Relaxed structures from a DFT study of these cases:
- interstitial O in TiB2 (P6/mmm)
- a neutral B vacancy in TiB2 (P6/mmm)
- O trapped at a vacancy of B in TiB2 (P6/mmm)
- a neutral Ti vacancy in TiB2 (P6/mmm)
- O trapped at a vacancy of Ti in TiB2 (P6/mmm)
- O migration by the interstitial mechanism in TiB2 (P6/mmm)

They can include metastable forms, forms that only their symmetry keeps from distorting, and reference structures, such as a clean host or a free molecule. Many lattices were held, and may come from another functional. Learned potentials proposed many of the starting structures, and made any amorphous part.

A supercell (128 B, 1 O and 64 Ti atoms), relaxed in r2SCAN:
193
Lattice="12.1089 0 0 -6.0545 10.4866 0 0 0 12.9074" pbc="T T T"
Ti -1.503 2.615 0.004
Ti 4.528 2.614 0.004
Ti 7.567 2.621 0
Ti -3.028 5.244 0
Ti 6.054 5.243 0
Ti -4.541 7.879 0.004
O 1.514 0.872 0.4
B 4.555 0.876 1.633
B 7.567 0.874 1.618
B 10.58 0.876 1.633
B 6.063 1.748 1.622
B 9.071 1.748 1.622
B -0.01 3.507 1.633
B 3.036 3.507 1.633
B 6.056 3.497 1.616
B 9.079 3.497 1.615
B -1.52 4.377 1.622
B 1.513 4.378 1.613
B 4.545 4.377 1.622
B 7.567 4.369 1.616
B -1.515 6.117 1.618
B 1.513 6.121 1.618
B 4.541 6.117 1.618
B 7.567 6.115 1.616
B -3.024 6.983 1.622
B 0 6.992 1.617
B 3.026 6.992 1.618
B 6.049 6.983 1.622
B -3.022 8.725 1.633
B 0.003 8.737 1.617
B 3.023 8.737 1.618
B 6.048 8.726 1.633
B -1.506 9.608 1.613
B 1.513 9.612 1.617
B 4.532 9.608 1.613
B 1.514 0.874 1.812
B -0.089 1.799 1.784
B 3.116 1.799 1.786
B -4.541 9.51 1.786
Ti 6.061 -0.001 3.233
Ti 1.513 2.639 3.243
Ti 7.568 2.623 3.233
Ti -0.003 5.25 3.233
Ti 3.029 5.25 3.233
Ti 6.054 5.243 3.233
Ti 9.08 5.243 3.233
Ti -1.51 7.859 3.233
Ti 1.513 7.865 3.228
Ti 4.536 7.86 3.233
Ti -3.012 10.478 3.244
Ti 3.02 10.486 3.233
Ti 6.038 10.478 3.243
Ti 4.567 2.637 3.253
Ti 10.568 2.637 3.253
Ti 7.568 7.834 3.254
B 1.513 0.874 4.844
B 4.546 0.875 4.849
B 7.568 0.874 4.846
B 10.589 0.875 4.849
B -0.004 3.5 4.849
B 3.03 3.5 4.849
B 6.058 3.498 4.848
B 9.077 3.498 4.848
B 1.513 4.376 4.846
B 7.567 4.37 4.849
B -1.514 6.117 4.846
B 1.513 6.12 4.843
B 4.54 6.117 4.846
B 7.567 6.113 4.848
B 0 6.992 4.842
B 3.025 6.992 4.843
B -3.026 8.734 4.849
B 0.002 8.737 4.843
B 3.024 8.737 4.843
B 6.052 8.733 4.849
B -1.509 9.61 4.847
B 1.513 9.611 4.842
B 4.535 9.609 4.846
B -0.004 1.75 4.854
B 3.03 1.75 4.855
B 6.059 1.747 4.851
B 9.076 1.747 4.851
B -1.516 4.374 4.851
B 4.542 4.374 4.852
B -3.025 6.987 4.851
B 6.05 6.987 4.852
B -4.542 9.609 4.855
Ti 1.514 2.626 6.448
Ti -3.024 10.484 6.448
Ti 6.05 10.484 6.448
Ti 6.057 -0.001 6.454
Ti 9.078 -0.001 6.454
Ti 4.544 2.624 6.456
Ti 7.567 2.622 6.458
Ti 10.591 2.624 6.455
Ti -0.001 5.247 6.454
Ti 3.027 5.247 6.454
Ti 6.054 5.243 6.458
Ti 9.08 5.243 6.458
Ti -1.512 7.862 6.454
Ti 1.513 7.865 6.452
Ti 4.537 7.863 6.454
Ti 7.567 7.86 6.456
B 1.513 0.874 8.043
B 4.545 0.875 8.056
B 7.567 0.874 8.062
B 10.59 0.875 8.056
B -0.003 1.749 8.054
B 3.029 1.749 8.054
B 6.056 1.749 8.064
B 9.078 1.748 8.064
B -0.004 3.499 8.056
B 3.03 3.499 8.056
B 6.056 3.497 8.066
B 9.079 3.497 8.066
B -1.517 4.371 8.064
B 1.513 4.372 8.056
B 4.542 4.371 8.064
B 7.567 4.369 8.068
B -1.515 6.117 8.062
B 1.513 6.118 8.062
B 4.541 6.117 8.062
B 7.567 6.115 8.066
B -3.027 6.988 8.064
B 0 6.992 8.062
B 3.025 6.992 8.062
B 6.053 6.988 8.064
B -3.026 8.735 8.056
B 0 8.738 8.062
B 3.026 8.738 8.062
B 6.053 8.735 8.056
B -4.542 9.61 8.054
B -1.512 9.611 8.057
B 1.513 9.611 8.062
B 4.537 9.611 8.056
Ti 1.513 2.633 9.642
Ti -3.018 10.481 9.643
Ti 6.044 10.481 9.642
Ti 6.06 0 9.67
Ti 9.074 0.001 9.67
Ti 4.543 2.623 9.671
Ti 7.567 2.622 9.68
Ti 10.592 2.623 9.671
Ti -0.004 5.249 9.67
Ti 3.03 5.249 9.67
Ti 6.055 5.243 9.679
Ti 9.08 5.243 9.68
Ti -1.511 7.859 9.67
Ti 1.513 7.865 9.672
Ti 4.537 7.859 9.67
Ti 7.567 7.861 9.671
B 1.513 0.874 11.075
B 3.03 1.75 11.246
B -0.005 1.75 11.246
B -4.542 9.609 11.245
B 4.549 0.871 11.274
B 7.567 0.874 11.287
B 10.586 0.871 11.274
B 6.056 1.748 11.29
B 9.079 1.748 11.29
B -0.002 3.504 11.275
B 3.028 3.504 11.275
B 6.053 3.495 11.293
B 9.082 3.495 11.293
B -1.516 4.371 11.29
B 1.513 4.385 11.26
B 4.541 4.371 11.289
B 7.567 4.37 11.295
B -1.515 6.117 11.287
B 1.513 6.124 11.281
B 4.541 6.117 11.287
B 7.567 6.118 11.293
B -3.027 6.989 11.29
B 0 6.991 11.286
B 3.026 6.991 11.286
B 6.053 6.989 11.289
B -3.022 8.733 11.274
B 0.006 8.735 11.282
B 3.021 8.735 11.281
B 6.047 8.733 11.274
B -1.501 9.605 11.259
B 1.513 9.612 11.286
B 4.527 9.605 11.259
Ti 6.063 0.001 12.906
Ti 9.072 0.001 12.905
Ti 1.511 2.734 12.866
Ti 3.031 5.25 12.905
Ti -0.006 5.25 12.906
Ti -1.51 7.857 12.906
Ti 1.513 7.865 12.905
Ti 4.537 7.858 12.905
Ti -2.929 10.43 12.865
Ti 5.955 10.432 12.865

A supercell (127 B, 1 O and 64 Ti atoms), relaxed in r2SCAN:
192
Lattice="12.1089 0 0 -6.0545 10.4866 0 0 0 12.9074" pbc="T T T"
Ti 0.006 0.007 0.033
Ti 1.51 2.613 0.033
Ti 4.557 2.622 0.008
Ti 3.024 5.236 0.001
Ti -4.533 7.851 0.008
Ti 4.545 7.872 0.001
Ti -2.987 10.463 0.012
B 4.579 0.858 1.613
B 7.564 0.873 1.613
B 10.508 0.881 1.613
O 0.964 1.196 1.612
B 6.077 1.745 1.613
B 3.182 1.781 1.613
B 9.045 1.756 1.613
B -0.239 1.886 1.613
B 3.033 3.483 1.613
B 6.055 3.497 1.613
B 9.062 3.507 1.613
B -0.051 3.569 1.613
B -1.539 4.397 1.613
B 1.507 4.364 1.613
B 4.545 4.376 1.613
B 7.561 4.374 1.613
B -1.515 6.122 1.613
B 1.515 6.115 1.613
B 4.542 6.117 1.613
B 7.567 6.116 1.613
B -3.014 6.973 1.613
B 0.004 6.987 1.613
B 3.028 6.99 1.613
B 6.051 6.984 1.613
B -2.995 8.714 1.613
B 0.012 8.732 1.613
B 3.03 8.739 1.613
B 6.069 8.741 1.613
B -4.492 9.463 1.613
B -1.488 9.598 1.613
B 1.519 9.611 1.613
B 4.543 9.621 1.613
Ti 0.007 0.008 3.193
Ti 9.07 -0.001 3.233
Ti 1.511 2.614 3.195
Ti 4.557 2.622 3.219
Ti 7.563 2.625 3.232
Ti 10.553 2.647 3.249
Ti 3.024 5.236 3.225
Ti 6.052 5.245 3.228
Ti 9.076 5.246 3.232
Ti -0.005 5.254 3.233
Ti -4.532 7.85 3.219
Ti -1.507 7.859 3.228
Ti 1.517 7.863 3.228
Ti 4.546 7.872 3.225
Ti -2.987 10.463 3.214
Ti 0.008 10.484 3.228
B 1.518 0.872 4.806
B 4.542 0.873 4.834
B 7.565 0.874 4.846
B 10.594 0.874 4.836
B -0.001 1.748 4.819
B 3.029 1.743 4.831
B 6.054 1.746 4.845
B 9.076 1.747 4.848
B 0 3.497 4.837
B 3.024 3.49 4.827
B 6.052 3.496 4.841
B -1.516 4.375 4.848
B 1.511 4.37 4.838
B 4.538 4.37 4.839
B 7.564 4.372 4.845
B -1.515 6.12 4.846
B 1.515 6.117 4.843
B 4.54 6.118 4.839
B 7.566 6.119 4.841
B -3.026 6.992 4.845
B 0.002 6.991 4.845
B 3.028 6.991 4.84
B 6.053 6.993 4.839
B -3.026 8.738 4.834
B 0.003 8.737 4.844
B 3.028 8.738 4.843
B 6.058 8.744 4.826
B -4.535 9.614 4.83
B -1.511 9.611 4.837
B 1.515 9.611 4.844
B 4.539 9.615 4.838
B 9.076 3.499 4.85
Ti 0.004 0.004 6.442
Ti 3.025 0.001 6.447
Ti 1.512 2.617 6.442
Ti 6.054 -0.001 6.455
Ti 9.086 0 6.452
Ti -1.514 2.622 6.453
Ti 4.537 2.622 6.454
Ti 7.565 2.622 6.456
Ti -3.029 5.245 6.456
Ti 0.002 5.24 6.452
Ti 3.026 5.241 6.452
Ti 6.051 5.245 6.453
Ti -4.543 7.868 6.453
Ti -1.513 7.866 6.455
Ti 1.514 7.865 6.453
Ti 4.542 7.867 6.452
B 1.514 0.874 8.067
B 4.539 0.873 8.067
B 7.567 0.873 8.067
B 10.597 0.874 8.067
B 0 1.748 8.067
B 3.025 1.747 8.067
B 6.053 1.747 8.067
B 9.082 1.748 8.067
B 0.001 3.494 8.067
B 3.025 3.494 8.067
B 6.052 3.495 8.067
B 9.081 3.496 8.067
B -1.513 4.369 8.067
B 1.513 4.367 8.067
B 4.539 4.369 8.067
B 7.567 4.37 8.067
B -1.513 6.118 8.067
B 1.514 6.116 8.067
B 4.539 6.118 8.067
B 7.567 6.119 8.067
B -3.027 6.992 8.067
B 0 6.991 8.067
B 3.027 6.991 8.067
B 6.053 6.993 8.067
B -3.028 8.741 8.067
B 0 8.739 8.067
B 3.029 8.739 8.067
B 6.055 8.742 8.067
B -4.542 9.614 8.067
B -1.514 9.613 8.067
B 1.514 9.613 8.067
B 4.542 9.614 8.067
Ti 0.003 0.004 9.692
Ti 3.025 0.001 9.687
Ti 6.054 -0.001 9.679
Ti 9.085 0 9.682
Ti -1.514 2.622 9.681
Ti 1.512 2.617 9.692
Ti 4.537 2.622 9.681
Ti 7.565 2.622 9.678
Ti -3.029 5.245 9.678
Ti 0.002 5.24 9.682
Ti 3.026 5.241 9.682
Ti 6.051 5.245 9.681
Ti -4.543 7.868 9.68
Ti -1.513 7.866 9.679
Ti 1.514 7.864 9.681
Ti 4.542 7.867 9.681
B 1.518 0.871 11.328
B 4.542 0.873 11.3
B 7.565 0.874 11.288
B 10.594 0.874 11.297
B -0.001 1.748 11.315
B 3.029 1.743 11.303
B 6.054 1.746 11.289
B 9.076 1.747 11.286
B -0.001 3.497 11.297
B 3.024 3.49 11.308
B 6.051 3.496 11.293
B 9.075 3.499 11.284
B -1.516 4.375 11.286
B 1.511 4.37 11.296
B 4.538 4.37 11.295
B 7.564 4.372 11.289
B -1.516 6.12 11.288
B 1.515 6.117 11.291
B 4.54 6.117 11.295
B 7.566 6.119 11.293
B -3.026 6.992 11.289
B 0.002 6.991 11.289
B 3.027 6.991 11.294
B 6.053 6.993 11.295
B -3.026 8.738 11.3
B 0.003 8.737 11.29
B 3.028 8.738 11.291
B 6.058 8.744 11.308
B -4.536 9.613 11.303
B -1.511 9.611 11.297
B 1.515 9.611 11.289
B 4.539 9.614 11.296
Ti 9.07 -0.001 12.901
Ti 7.563 2.625 12.902
Ti 10.552 2.646 12.885
Ti 6.052 5.245 12.906
Ti 9.076 5.246 12.902
Ti -0.005 5.254 12.901
Ti -1.507 7.859 12.906
Ti 1.517 7.863 12.906
Ti 0.008 10.484 12.906

A supercell (128 B, 1 O and 63 Ti atoms), relaxed in r2SCAN:
192
Lattice="12.1089 0 0 -6.0545 10.4866 0 0 0 12.9074" pbc="T T T"
Ti 3.001 0 0.006
Ti 1.492 2.609 0.009
Ti 4.532 2.618 0
Ti 3.026 5.243 0
Ti 9.08 5.244 -0.001
Ti -1.523 7.869 0.001
Ti 7.546 7.879 0.01
O 4.89 10.484 0.513
B 1.493 0.871 1.614
B 4.532 0.874 1.614
B 7.568 0.873 1.606
B 10.659 0.919 1.641
B 3.017 1.742 1.624
B 6.053 1.745 1.612
B 9.089 1.745 1.611
B 0.012 3.518 1.633
B 3.026 3.492 1.617
B 6.056 3.492 1.612
B 9.088 3.497 1.612
B -1.51 4.376 1.616
B 1.52 4.379 1.618
B 4.543 4.364 1.617
B 7.573 4.364 1.612
B -1.512 6.123 1.615
B 1.519 6.123 1.613
B 4.544 6.111 1.617
B 7.574 6.108 1.618
B -3.029 6.995 1.617
B 0.003 6.995 1.613
B 3.034 6.989 1.613
B 6.067 6.968 1.635
B -3.038 8.745 1.623
B -0.002 8.742 1.611
B 3.034 8.741 1.612
B -4.561 9.616 1.615
B -1.522 9.613 1.615
B 1.514 9.613 1.606
B 4.605 9.567 1.644
B 0.051 1.804 1.688
B 6.106 8.682 1.689
Ti 3.029 0 3.232
Ti 6.052 0 3.223
Ti 9.087 0 3.228
Ti -1.499 2.641 3.234
Ti 1.528 2.634 3.245
Ti 4.548 2.622 3.231
Ti 7.576 2.617 3.223
Ti -3.02 5.242 3.228
Ti 3.034 5.244 3.229
Ti 6.062 5.231 3.234
Ti 0.007 5.256 3.234
Ti 4.554 7.845 3.234
Ti -4.526 7.852 3.245
Ti -1.506 7.864 3.231
Ti 1.522 7.87 3.224
Ti 0.035 0 3.28
B 4.546 0.874 4.842
B 7.573 0.874 4.836
B 10.602 0.876 4.84
B 3.035 1.749 4.849
B 6.06 1.746 4.84
B 9.086 1.748 4.843
B 0.007 3.502 4.847
B 3.033 3.497 4.846
B 6.058 3.493 4.842
B 9.086 3.495 4.842
B -1.509 4.374 4.845
B 1.519 4.376 4.847
B 4.545 4.368 4.844
B 7.574 4.366 4.842
B -1.51 6.119 4.844
B 1.519 6.12 4.842
B 4.546 6.113 4.845
B 7.574 6.11 4.847
B -3.022 6.989 4.847
B 0.004 6.994 4.842
B 3.032 6.992 4.841
B 6.061 6.984 4.848
B -3.019 8.737 4.848
B 0.005 8.741 4.84
B 3.032 8.738 4.844
B -1.509 9.613 4.842
B 1.518 9.613 4.837
B 4.548 9.611 4.84
B 1.523 0.876 4.851
B 0.007 1.754 4.852
B 6.062 8.733 4.852
B -4.531 9.61 4.851
Ti 9.082 0 6.447
Ti 0.003 0 6.454
Ti 3.03 -0.001 6.458
Ti 6.054 0 6.452
Ti -1.511 2.624 6.452
Ti 1.516 2.622 6.46
Ti 4.542 2.622 6.455
Ti 7.569 2.621 6.451
Ti -3.026 5.243 6.455
Ti 0.003 5.247 6.454
Ti 3.028 5.243 6.455
Ti 6.056 5.24 6.454
Ti -4.537 7.863 6.459
Ti -1.512 7.865 6.455
Ti 1.514 7.864 6.451
Ti 4.543 7.864 6.452
B 1.511 0.874 8.07
B 4.537 0.874 8.067
B 7.563 0.874 8.057
B 10.592 0.875 8.057
B -0.002 1.749 8.067
B 3.025 1.748 8.07
B 6.051 1.747 8.064
B 9.078 1.75 8.059
B -0.001 3.498 8.062
B 3.026 3.495 8.069
B 6.052 3.495 8.067
B 9.078 3.499 8.061
B -1.515 4.373 8.063
B 1.512 4.369 8.068
B 4.538 4.368 8.066
B 7.567 4.37 8.065
B -1.516 6.119 8.066
B 1.512 6.116 8.064
B 4.539 6.114 8.064
B 7.566 6.117 8.069
B -3.029 6.992 8.068
B -0.002 6.991 8.067
B 3.024 6.988 8.061
B 6.053 6.988 8.063
B -3.03 8.739 8.07
B -0.004 8.739 8.064
B 3.023 8.736 8.058
B 6.053 8.737 8.067
B -4.543 9.612 8.071
B -1.517 9.613 8.067
B 1.508 9.612 8.057
B 4.538 9.612 8.057
Ti 9.067 0 9.65
Ti 3.019 -0.001 9.686
Ti 6.041 0 9.675
Ti 12.104 0 9.672
Ti -1.518 2.632 9.663
Ti 1.507 2.618 9.685
Ti 4.537 2.622 9.679
Ti 7.557 2.626 9.672
Ti -0.002 5.249 9.677
Ti 3.02 5.238 9.68
Ti 6.053 5.238 9.677
Ti 9.076 5.249 9.681
Ti -1.518 7.864 9.679
Ti 1.504 7.861 9.672
Ti 4.537 7.854 9.663
Ti 7.561 7.869 9.685
B 10.58 0.883 11.179
B 4.526 9.603 11.178
B 1.484 0.866 11.316
B 4.526 0.873 11.295
B 7.56 0.875 11.273
B -0.022 1.733 11.304
B 3.005 1.74 11.296
B 6.044 1.748 11.289
B 9.086 1.747 11.27
B -0.005 3.491 11.282
B 3.017 3.489 11.296
B 6.049 3.494 11.291
B 9.078 3.497 11.286
B -1.516 4.372 11.29
B 1.506 4.365 11.295
B 4.535 4.364 11.291
B 7.564 4.37 11.292
B -1.52 6.122 11.292
B 1.509 6.117 11.291
B 4.538 6.114 11.29
B 7.561 6.121 11.295
B -3.037 6.997 11.296
B -0.005 6.992 11.291
B 3.024 6.99 11.285
B 6.049 6.996 11.282
B -3.049 8.746 11.296
B -0.01 8.739 11.289
B 3.031 8.74 11.269
B 6.032 8.753 11.304
B -4.57 9.621 11.316
B -1.528 9.613 11.295
B 1.506 9.612 11.273
Ti 6.041 0 12.905
Ti 9.036 0 12.856
Ti 7.569 2.616 12.903
Ti -1.505 2.654 12.896
Ti -0.001 5.245 12.906
Ti 6.052 5.241 12.906
Ti 4.551 7.835 12.896
Ti 1.515 7.87 12.903
